Relaxed structures from a DFT study of the Au vacancy on Au-terminated fluorite AuAl2(100)

They can include metastable forms and reference structures, such as a clean host or a free molecule. Learned potentials proposed many of the starting structures, and made any amorphous part.

A slab (Al48Au31), relaxed in r2SCAN with the first 32 atoms held:
79
Lattice="8.5024 -8.5024 0 8.5024 8.5024 0 0 0 24" pbc="T T F"
Au 6.377 -6.377 6.5
Au 2.126 -2.126 6.5
Au 6.377 -2.126 6.5
Au 10.628 -2.126 6.5
Au 2.126 2.126 6.5
Au 6.377 2.126 6.5
Au 10.628 2.126 6.5
Au 6.377 6.377 6.5
Al 8.502 -6.377 8.003
Al 6.377 -4.251 8.003
Al 10.628 -4.251 8.003
Al 4.251 -2.126 8.003
Al 8.502 -2.126 8.003
Al 12.754 -2.126 8.003
Al 2.126 0 8.003
Al 6.377 0 8.003
Al 10.628 0 8.003
Al 14.879 0 8.003
Al 4.251 2.126 8.003
Al 8.502 2.126 8.003
Al 12.754 2.126 8.003
Al 6.377 4.251 8.003
Al 10.628 4.251 8.003
Al 8.502 6.377 8.003
Au 4.251 -4.251 9.506
Au 8.502 -4.251 9.506
Au 0 0 9.506
Au 4.251 0 9.506
Au 8.502 0 9.506
Au 12.754 0 9.506
Au 4.251 4.251 9.506
Au 8.502 4.251 9.506
Al 8.479 -6.38 11.013
Al 10.628 -4.279 10.996
Al 6.375 -4.226 11.029
Al 4.273 -2.123 11
Al 8.505 -2.124 11.029
Al 12.75 -2.124 11.029
Al 2.126 -0.03 10.987
Al 6.378 0.027 11.001
Al 10.628 -0.033 11.012
Al 14.878 0.027 11.001
Al 4.274 2.123 11.013
Al 8.504 2.123 11.027
Al 12.752 2.123 11.027
Al 10.628 4.201 10.962
Al 6.379 4.277 11.029
Al 8.48 6.379 11.001
Au 2.126 2.099 12.415
Au 10.628 6.31 12.383
Au 6.377 -6.347 12.495
Au 10.628 -2.174 12.516
Au 6.376 -2.074 12.532
Au 14.879 -2.074 12.532
Au 10.628 2.068 12.516
Au 6.377 2.155 12.495
Al 10.628 4.206 13.817
Al 8.604 -6.783 14.033
Al 10.628 -4.338 13.955
Al 6.306 -4.224 14.002
Al 4.194 -1.599 13.973
Al 10.628 -0.044 13.996
Al 6.381 0.075 13.974
Al 14.875 0.075 13.974
Al 4.149 1.721 14.033
Al 6.447 4.278 14.002
Al 8.56 6.904 13.973
Al 8.497 -2.201 14.079
Al 12.759 -2.2 14.079
Al 8.47 2.267 14.094
Al 12.786 2.267 14.094
Au 2.126 -0.012 14.34
Au 8.479 -4.504 15.196
Au 4.13 -3.87 15.226
Au 4.274 3.999 15.196
Au 8.623 4.633 15.226
Au 8.498 0.029 15.287
Au 12.758 0.03 15.287
Al 10.628 6.288 15.694

A slab (Al48Au31), relaxed in r2SCAN with the first 32 atoms held:
79
Lattice="8.5024 -8.5024 0 8.5024 8.5024 0 0 0 24" pbc="T T F"
Au 6.377 -6.377 6.5
Au 2.126 -2.126 6.5
Au 6.377 -2.126 6.5
Au 10.628 -2.126 6.5
Au 2.126 2.126 6.5
Au 6.377 2.126 6.5
Au 10.628 2.126 6.5
Au 6.377 6.377 6.5
Al 8.502 -6.377 8.003
Al 6.377 -4.251 8.003
Al 10.628 -4.251 8.003
Al 4.251 -2.126 8.003
Al 8.502 -2.126 8.003
Al 12.754 -2.126 8.003
Al 2.126 0 8.003
Al 6.377 0 8.003
Al 10.628 0 8.003
Al 14.879 0 8.003
Al 4.251 2.126 8.003
Al 8.502 2.126 8.003
Al 12.754 2.126 8.003
Al 6.377 4.251 8.003
Al 10.628 4.251 8.003
Al 8.502 6.377 8.003
Au 4.251 -4.251 9.506
Au 8.502 -4.251 9.506
Au 0 0 9.506
Au 4.251 0 9.506
Au 8.502 0 9.506
Au 12.754 0 9.506
Au 4.251 4.251 9.506
Au 8.502 4.251 9.506
Al 8.502 -6.375 11.002
Al 6.379 -4.25 11.013
Al 10.625 -4.252 11.013
Al 4.252 -2.123 11.013
Al 8.503 -2.125 11.018
Al 12.753 -2.123 11.013
Al 2.128 -0.001 11.002
Al 6.377 0 11.018
Al 10.627 -0.001 11.018
Al 14.877 0.001 11.002
Al 4.252 2.123 11.014
Al 8.503 2.125 11.018
Al 12.753 2.123 11.013
Al 10.626 4.25 11.013
Al 6.379 4.252 11.014
Al 8.503 6.375 11.002
Au 6.386 -6.386 12.488
Au 2.117 -2.118 12.486
Au 6.377 -2.126 12.514
Au 10.629 -2.128 12.514
Au 2.115 2.115 12.487
Au 6.377 2.127 12.515
Au 10.629 2.125 12.514
Au 6.387 6.388 12.488
Al 8.502 -6.544 14.025
Al 6.383 -4.269 13.993
Al 10.621 -4.271 13.993
Al 8.503 -2.154 14.029
Al 4.233 -2.119 13.993
Al 12.772 -2.119 13.993
Al 1.961 -0.002 14.026
Al 6.35 0 14.029
Al 10.655 -0.001 14.028
Al 15.043 0.002 14.024
Al 4.232 2.118 13.994
Al 12.772 2.118 13.993
Al 8.503 2.154 14.031
Al 6.383 4.271 13.994
Al 10.622 4.269 13.993
Al 8.504 6.548 14.027
Au 8.501 -4.353 15.297
Au 4.251 -4.252 15.314
Au 4.151 -0.001 15.299
Au 8.503 0 15.325
Au 12.853 0 15.298
Au 4.25 4.251 15.314
Au 8.503 4.356 15.297

A slab (Al48Au31), relaxed in r2SCAN with the first 32 atoms held:
79
Lattice="8.5024 -8.5024 0 8.5024 8.5024 0 0 0 24" pbc="T T F"
Au 6.377 -6.377 6.5
Au 2.126 -2.126 6.5
Au 6.377 -2.126 6.5
Au 10.628 -2.126 6.5
Au 2.126 2.126 6.5
Au 6.377 2.126 6.5
Au 10.628 2.126 6.5
Au 6.377 6.377 6.5
Al 8.502 -6.377 8.003
Al 6.377 -4.251 8.003
Al 10.628 -4.251 8.003
Al 4.251 -2.126 8.003
Al 8.502 -2.126 8.003
Al 12.754 -2.126 8.003
Al 2.126 0 8.003
Al 6.377 0 8.003
Al 10.628 0 8.003
Al 14.879 0 8.003
Al 4.251 2.126 8.003
Al 8.502 2.126 8.003
Al 12.754 2.126 8.003
Al 6.377 4.251 8.003
Al 10.628 4.251 8.003
Al 8.502 6.377 8.003
Au 4.251 -4.251 9.506
Au 8.502 -4.251 9.506
Au 0 0 9.506
Au 4.251 0 9.506
Au 8.502 0 9.506
Au 12.754 0 9.506
Au 4.251 4.251 9.506
Au 8.502 4.251 9.506
Al 8.53 -6.376 11.002
Al 10.636 -4.267 11.011
Al 6.364 -4.238 10.995
Al 8.549 -2.128 10.997
Al 12.758 -2.126 11.021
Al 2.141 -0.004 10.981
Al 6.362 0.014 11.022
Al 10.637 -0.009 11.009
Al 14.871 0.004 10.997
Al 4.285 2.125 11.034
Al 8.517 2.127 11.029
Al 12.762 2.121 11.012
Al 6.378 4.252 11.036
Al 10.636 4.251 10.973
Al 8.453 6.379 10.987
Al 4.255 -2.122 11.063
Au 6.401 -6.369 12.433
Au 10.551 6.386 12.429
Au 6.44 -2.116 12.48
Au 10.636 -2.141 12.511
Au 14.869 -2.108 12.539
Au 2.155 2.111 12.505
Au 6.41 2.135 12.517
Au 10.651 2.1 12.507
Al 10.685 4.233 13.803
Al 6.467 -4.265 13.919
Al 2.013 0.011 13.936
Al 8.486 -6.606 14
Al 10.681 -4.275 13.98
Al 6.4 -0.014 13.984
Al 10.651 -0.006 13.989
Al 14.922 0.079 13.967
Al 6.481 4.252 14.035
Al 8.511 -2.164 14.07
Al 12.75 -2.13 14.091
Al 4.291 1.836 14.077
Al 8.507 2.259 14.092
Al 12.833 2.394 14.058
Al 8.456 6.773 14.063
Au 4.291 -3.619 14.953
Au 4.178 -0.608 15.011
Au 12.792 0.145 15.243
Au 8.564 -4.411 15.271
Au 8.537 0.042 15.31
Au 4.309 4.097 15.25
Au 8.685 4.565 15.276
Al 10.688 6.311 15.564

A slab (Al48Au31), relaxed in r2SCAN with the first 32 atoms held:
79
Lattice="8.5024 -8.5024 0 8.5024 8.5024 0 0 0 24" pbc="T T F"
Au 6.377 -6.377 6.5
Au 2.126 -2.126 6.5
Au 6.377 -2.126 6.5
Au 10.628 -2.126 6.5
Au 2.126 2.126 6.5
Au 6.377 2.126 6.5
Au 10.628 2.126 6.5
Au 6.377 6.377 6.5
Al 8.502 -6.377 8.003
Al 6.377 -4.251 8.003
Al 10.628 -4.251 8.003
Al 4.251 -2.126 8.003
Al 8.502 -2.126 8.003
Al 12.754 -2.126 8.003
Al 2.126 0 8.003
Al 6.377 0 8.003
Al 10.628 0 8.003
Al 14.879 0 8.003
Al 4.251 2.126 8.003
Al 8.502 2.126 8.003
Al 12.754 2.126 8.003
Al 6.377 4.251 8.003
Al 10.628 4.251 8.003
Al 8.502 6.377 8.003
Au 4.251 -4.251 9.506
Au 8.502 -4.251 9.506
Au 0 0 9.506
Au 4.251 0 9.506
Au 8.502 0 9.506
Au 12.754 0 9.506
Au 4.251 4.251 9.506
Au 8.502 4.251 9.506
Al 8.489 -6.391 11.008
Al 6.379 -4.221 11.01
Al 10.626 -4.245 10.997
Al 4.245 -2.11 10.975
Al 8.506 -2.12 11.021
Al 12.754 -2.12 11.017
Al 2.115 0.001 11.039
Al 6.384 0.035 11.025
Al 10.622 -0.022 11.018
Al 14.874 0.023 10.999
Al 4.253 2.11 11.028
Al 8.488 2.123 11.027
Al 12.722 2.123 10.997
Al 10.622 4.228 10.976
Al 6.39 4.284 11.031
Al 8.49 6.39 11.006
Au 6.343 -6.342 12.44
Au 10.615 -6.378 12.484
Au 10.631 -2.165 12.523
Au 6.399 -2.087 12.521
Au 14.883 -2.076 12.524
Au 10.613 2.079 12.525
Au 6.377 2.174 12.51
Au 10.606 6.368 12.461
Al 4.258 -2.103 13.815
Al 8.51 -6.634 13.947
Al 10.617 4.205 13.854
Al 6.311 -4.274 14.004
Al 10.628 -4.317 14.02
Al 12.764 -2.115 14.025
Al 10.6 -0.031 14.04
Al 14.954 0.091 14.01
Al 4.225 2.081 13.99
Al 12.788 2.17 14.021
Al 6.449 4.299 14.03
Al 8.573 6.932 13.96
Al 8.5 -2.172 14.066
Al 6.207 0.073 14.057
Al 8.454 2.284 14.098
Au 8.466 -4.429 15.248
Au 3.853 -0.111 15.193
Au 8.407 0.048 15.263
Au 12.787 0.026 15.302
Au 4.278 4.238 15.313
Au 12.63 4.369 15.314
Au 8.632 4.658 15.259
Al 2.191 -2.14 15.596
